Relaxed structures from a DFT study of one Na atom on free-standing pristine monolayer 1H-MoTe2

They can include metastable forms and reference structures, such as a clean host or a free molecule. Learned potentials proposed many of the starting structures, and made any amorphous part.

A slab (Mo21NaTe42, net moment 1 μB), relaxed in r2SCAN+rVV10:
64
Lattice="15.928 3.0653 0 -10.6187 12.2614 0 0 0 18" pbc="T T F"
Te 1.779 1.028 6.076
Te 5.314 1.026 6.068
Te -0.003 4.097 6.065
Te 3.544 4.093 6.066
Te 7.079 4.088 6.065
Te 10.612 4.091 6.064
Te 14.148 4.093 6.081
Te -5.313 7.155 6.066
Te -1.775 7.153 6.066
Te 1.769 7.152 6.066
Te 5.309 7.152 6.066
Te 8.847 7.152 6.067
Te 12.379 7.158 6.064
Te -7.076 10.217 6.064
Te -3.541 10.22 6.066
Te -0.002 10.216 6.066
Te 3.536 10.211 6.065
Te 7.079 10.211 6.068
Te -1.769 13.286 6.067
Te 1.762 13.278 6.064
Te 5.309 13.271 6.077
Mo 7.083 2.047 7.861
Mo 0.003 2.064 7.858
Mo 3.558 2.059 7.866
Mo 10.618 2.05 7.861
Mo -1.78 5.109 7.861
Mo 1.771 5.111 7.861
Mo 5.313 5.111 7.862
Mo 8.845 5.107 7.862
Mo 12.36 5.125 7.866
Mo -7.08 8.177 7.862
Mo -3.543 8.177 7.859
Mo -0.003 8.173 7.859
Mo 3.538 8.172 7.861
Mo 7.079 8.169 7.862
Mo 10.614 8.178 7.862
Mo -8.836 11.232 7.86
Mo -5.311 11.24 7.861
Mo -1.77 11.24 7.859
Mo 1.768 11.235 7.861
Mo 5.306 11.212 7.865
Mo 3.524 14.291 7.858
Te 1.784 1.032 9.627
Te 14.142 4.096 9.621
Te 5.308 13.263 9.626
Te 5.323 1.024 9.654
Te -3.551 4.101 9.658
Te -0.003 4.101 9.652
Te 3.546 4.103 9.656
Te 7.078 4.088 9.656
Te 10.603 4.089 9.659
Te -5.31 7.156 9.654
Te -1.775 7.155 9.651
Te 1.766 7.153 9.653
Te 5.309 7.152 9.654
Te 8.847 7.151 9.655
Te -7.072 10.215 9.656
Te -3.538 10.219 9.652
Te -0.004 10.215 9.652
Te 3.529 10.204 9.657
Te 7.085 10.205 9.655
Te -1.769 13.283 9.652
Te 1.759 13.276 9.653
Na 15.918 3.063 11.937

A slab (Mo21NaTe42, net moment 1 μB), relaxed in r2SCAN+rVV10:
64
Lattice="15.928 3.0653 0 -10.6187 12.2614 0 0 0 18" pbc="T T F"
Te 1.776 1.017 6.111
Te 5.313 1.026 6.089
Te 0 4.097 6.113
Te 3.547 4.092 6.086
Te 7.076 4.089 6.091
Te 10.611 4.088 6.092
Te 14.149 4.084 6.111
Te -5.312 7.15 6.092
Te -1.778 7.157 6.088
Te 1.772 7.159 6.091
Te 5.31 7.153 6.092
Te 8.846 7.154 6.092
Te 12.38 7.159 6.085
Te -7.079 10.212 6.092
Te -3.544 10.222 6.088
Te -0.005 10.215 6.088
Te 3.54 10.218 6.091
Te 7.077 10.215 6.092
Te -1.768 13.283 6.088
Te 1.768 13.275 6.088
Te 5.306 13.273 6.086
Mo -0.001 2.043 7.891
Mo 7.083 2.042 7.884
Mo 3.564 2.062 7.89
Mo -1.8 5.124 7.889
Mo 1.802 5.125 7.889
Mo 5.306 5.111 7.889
Mo 8.842 5.11 7.885
Mo 12.36 5.131 7.888
Mo -3.543 8.181 7.884
Mo -0.007 8.173 7.884
Mo 3.541 8.178 7.885
Mo 7.079 8.174 7.886
Mo 10.617 8.171 7.889
Mo -8.856 11.206 7.888
Mo -5.31 11.245 7.885
Mo -1.772 11.24 7.882
Mo 1.763 11.234 7.884
Mo 5.31 11.24 7.889
Mo 8.849 11.235 7.885
Mo 0.002 14.301 7.884
Mo 3.539 14.273 7.889
Te 0 4.12 9.648
Te 14.128 4.072 9.649
Te 1.796 1.005 9.65
Te 3.552 4.096 9.689
Te 7.079 4.087 9.678
Te 10.603 4.085 9.677
Te -5.311 7.154 9.678
Te -1.781 7.167 9.681
Te 1.774 7.168 9.679
Te 5.31 7.157 9.679
Te 8.843 7.152 9.68
Te 12.374 7.161 9.69
Te -7.072 10.206 9.678
Te -3.542 10.223 9.677
Te -0.006 10.216 9.677
Te 3.537 10.217 9.678
Te 7.08 10.214 9.68
Te -5.295 13.284 9.68
Te -1.768 13.281 9.677
Te 1.76 13.268 9.68
Te 5.307 13.267 9.689
Na -0.004 2.047 11.915

A slab (Mo21NaTe42, net moment 1 μB), relaxed in r2SCAN+rVV10:
64
Lattice="15.928 3.0653 0 -10.6187 12.2614 0 0 0 18" pbc="T T F"
Te 1.769 1.063 6.111
Te 5.317 1.058 6.085
Te -3.542 4.117 6.091
Te -0.008 4.123 6.088
Te 3.542 4.124 6.091
Te 7.079 4.12 6.091
Te 10.615 4.121 6.091
Te 14.149 4.126 6.085
Te -5.309 7.179 6.091
Te -1.773 7.188 6.088
Te 1.766 7.181 6.088
Te 5.31 7.185 6.091
Te 8.847 7.183 6.091
Te -7.074 10.244 6.111
Te 0.002 10.25 6.088
Te 3.538 10.243 6.088
Te 7.076 10.24 6.085
Te -3.535 10.254 6.088
Te -1.773 13.317 6.091
Te 1.761 13.317 6.091
Te 5.299 13.312 6.111
Mo -0.03 2.09 7.889
Mo 3.571 2.089 7.888
Mo 7.076 2.078 7.889
Mo 10.612 2.077 7.885
Mo -1.773 5.147 7.884
Mo 1.763 5.139 7.884
Mo 5.311 5.145 7.885
Mo 8.847 5.141 7.886
Mo 12.386 5.139 7.889
Mo -3.54 8.212 7.884
Mo -0.002 8.207 7.882
Mo 3.534 8.202 7.884
Mo 7.08 8.207 7.889
Mo 10.619 8.202 7.885
Mo 5.309 11.24 7.889
Mo 8.842 11.237 7.888
Mo -8.851 11.272 7.89
Mo -5.284 11.289 7.889
Mo -1.765 11.271 7.884
Mo 1.772 11.269 7.884
Mo 3.51 14.36 7.888
Te 1.77 1.086 9.649
Te -7.054 10.232 9.649
Te 5.278 13.301 9.649
Te 5.322 1.061 9.689
Te -3.542 4.121 9.678
Te -0.011 4.133 9.68
Te 3.544 4.133 9.678
Te 7.08 4.124 9.679
Te 10.612 4.119 9.679
Te 14.143 4.128 9.689
Te -5.302 7.173 9.678
Te -1.771 7.189 9.677
Te 1.764 7.182 9.676
Te 5.306 7.184 9.678
Te 8.85 7.181 9.679
Te 0.002 10.248 9.677
Te 3.53 10.235 9.68
Te 7.076 10.234 9.689
Te -3.525 10.251 9.68
Te -1.77 13.315 9.678
Te 1.753 13.314 9.678
Na -8.851 11.272 11.915

A slab (Mo21NaTe42, net moment 1 μB), relaxed in r2SCAN+rVV10:
64
Lattice="15.928 3.0653 0 -10.6187 12.2614 0 0 0 18" pbc="T T F"
Te 1.633 1.256 6.061
Te 3.511 4.255 6.068
Te -6.897 9.974 6.053
Te -3.395 10.124 6.078
Te 10.574 4.041 6.232
Te 7.02 4.053 6.193
Te -0.038 4.174 6.159
Te -5.233 7.035 6.159
Te -1.747 7.138 6.187
Te 8.822 7.127 6.218
Te 12.388 7.086 6.224
Te 1.761 7.228 6.198
Te 5.298 7.192 6.223
Te 0.047 10.254 6.24
Te -5.491 13.187 6.208
Te -1.824 13.255 6.185
Te 14.109 4.012 6.25
Te 7.015 10.248 6.261
Te 3.581 10.305 6.275
Te 1.807 13.295 6.298
Te 5.709 13.52 6.806
Mo -7.577 11.959 7.78
Mo 3.369 2.345 7.911
Mo -5.112 10.962 7.912
Mo 6.986 1.982 7.954
Mo -0.154 2.182 7.979
Mo -1.772 5.127 8
Mo 5.25 5.107 7.983
Mo 8.787 5.075 8.003
Mo 12.347 5.063 8.034
Mo 1.766 5.162 7.973
Mo -3.509 8.148 7.978
Mo 10.624 8.123 8.008
Mo -0.021 8.19 8.007
Mo 3.518 8.205 8.022
Mo 7.077 8.172 8.028
Mo 8.94 11.041 7.974
Mo -1.797 11.219 7.995
Mo -0.089 14.25 8.024
Mo 1.789 11.249 8.081
Mo 5.288 11.197 8.178
Mo 3.471 14.335 8.171
Te 1.629 1.033 9.642
Te -7.089 10.079 9.648
Te -5.541 13.162 9.584
Te 6.995 4.017 9.762
Te 10.547 4.046 9.805
Te -0.008 4.159 9.806
Te 3.489 4.178 9.839
Te -5.238 7.078 9.815
Te -1.77 7.143 9.803
Te 5.291 7.145 9.795
Te 8.837 7.105 9.806
Te 12.387 7.124 9.803
Te 1.742 7.178 9.799
Te -3.485 10.14 9.845
Te -0.026 10.222 9.815
Te -1.893 13.253 9.793
Te 14.114 4.139 9.868
Te 3.494 10.172 9.912
Te 7.122 10.181 9.857
Te 1.662 13.284 9.889
Te 5.06 13.16 10.162
Na -8.755 11.276 11.947

A slab (Mo21NaTe42, net moment 1 μB), relaxed in r2SCAN+rVV10:
64
Lattice="15.928 3.0653 0 -10.6187 12.2614 0 0 0 18" pbc="T T F"
Te 4.889 13.086 7
Te -0.004 4.14 7.14
Te 3.544 4.265 7.085
Te -3.398 10.132 7.087
Te 1.738 1.127 7.208
Te 7.058 4.116 7.205
Te 10.587 4.082 7.21
Te -5.248 7.103 7.167
Te -1.781 7.103 7.202
Te 1.719 7.146 7.198
Te 12.398 7.104 7.202
Te 5.316 7.205 7.211
Te 8.846 7.182 7.213
Te 3.408 10.124 7.15
Te -6.92 10.165 7.181
Te -0.031 10.184 7.196
Te 7.037 10.298 7.247
Te 1.593 13.234 7.169
Te -1.843 13.268 7.191
Te 5.252 1.014 7.282
Te 14.174 4.014 7.258
Mo 7.067 2.074 9
Mo -0.034 2.222 9
Mo 3.476 2.457 9
Mo -1.753 5.069 9
Mo 1.753 5.106 9
Mo 5.283 5.15 9
Mo 8.824 5.131 9
Mo 12.373 5.077 9
Mo -6.944 8.088 9
Mo 3.473 8.14 9
Mo -3.517 8.166 9
Mo -0.044 8.151 9
Mo 7.079 8.222 9
Mo 10.659 8.166 9
Mo -4.978 11.015 9
Mo 5.068 11.103 9
Mo -1.787 11.211 9
Mo 1.699 11.2 9
Mo -7.292 12.164 9
Na 6.625 13.627 9
Mo 3.32 14.167 9
Mo -0.109 14.279 9
Te 5.252 1.014 10.718
Te 14.174 4.014 10.743
Te 1.738 1.127 10.792
Te 7.058 4.116 10.795
Te 10.587 4.082 10.791
Te -5.248 7.103 10.834
Te -1.781 7.103 10.798
Te 1.719 7.146 10.803
Te 12.398 7.104 10.799
Te 5.316 7.205 10.789
Te 8.846 7.183 10.788
Te -6.92 10.165 10.819
Te -0.031 10.184 10.805
Te 7.037 10.298 10.753
Te 1.593 13.234 10.831
Te -1.843 13.268 10.809
Te -0.004 4.14 10.861
Te 3.544 4.265 10.916
Te -3.398 10.132 10.913
Te 3.408 10.124 10.85
Te 4.889 13.086 11

A slab (Mo21NaTe42, net moment 1 μB), relaxed in r2SCAN+rVV10:
64
Lattice="15.928 3.0653 0 -10.6187 12.2614 0 0 0 18" pbc="T T F"
Na -8.767 11.271 6.051
Te 5.054 13.154 7.84
Te 14.111 4.133 8.136
Te 3.489 10.166 8.09
Te 7.117 10.176 8.142
Te 1.655 13.277 8.109
Te 6.99 4.012 8.238
Te 10.543 4.041 8.196
Te -0.012 4.155 8.194
Te 3.484 4.173 8.162
Te -5.243 7.073 8.187
Te -1.775 7.138 8.197
Te 5.287 7.139 8.207
Te 8.833 7.099 8.195
Te 12.382 7.119 8.197
Te 1.737 7.172 8.201
Te -3.49 10.135 8.156
Te -0.031 10.216 8.185
Te -1.897 13.248 8.208
Te 1.625 1.027 8.359
Te -7.094 10.076 8.352
Te -5.545 13.158 8.418
Mo 5.286 11.191 9.822
Mo 3.463 14.323 9.83
Mo 1.783 11.244 9.92
Mo 6.981 1.978 10.047
Mo -0.155 2.181 10.023
Mo -1.778 5.122 10
Mo 5.245 5.101 10.018
Mo 8.782 5.07 9.998
Mo 12.343 5.059 9.967
Mo 1.761 5.157 10.028
Mo -3.514 8.143 10.022
Mo 10.62 8.117 9.992
Mo -0.026 8.184 9.994
Mo 3.512 8.199 9.979
Mo 7.074 8.168 9.973
Mo 8.932 11.038 10.026
Mo -1.802 11.214 10.006
Mo -0.093 14.244 9.977
Mo 3.364 2.34 10.091
Mo -5.117 10.957 10.089
Mo -7.581 11.955 10.221
Te 5.7 13.512 11.196
Te 14.105 4.006 11.748
Te 7.01 10.242 11.741
Te 3.576 10.3 11.725
Te 1.8 13.288 11.705
Te 7.016 4.048 11.808
Te 10.57 4.036 11.768
Te -0.043 4.171 11.843
Te -5.239 7.031 11.84
Te -1.752 7.133 11.814
Te 8.817 7.122 11.783
Te 12.383 7.081 11.777
Te 1.757 7.223 11.803
Te 5.294 7.187 11.777
Te 0.042 10.248 11.761
Te -5.495 13.182 11.793
Te -1.828 13.25 11.816
Te 1.628 1.252 11.942
Te 3.507 4.25 11.933
Te -6.902 9.971 11.949
Te -3.4 10.119 11.923
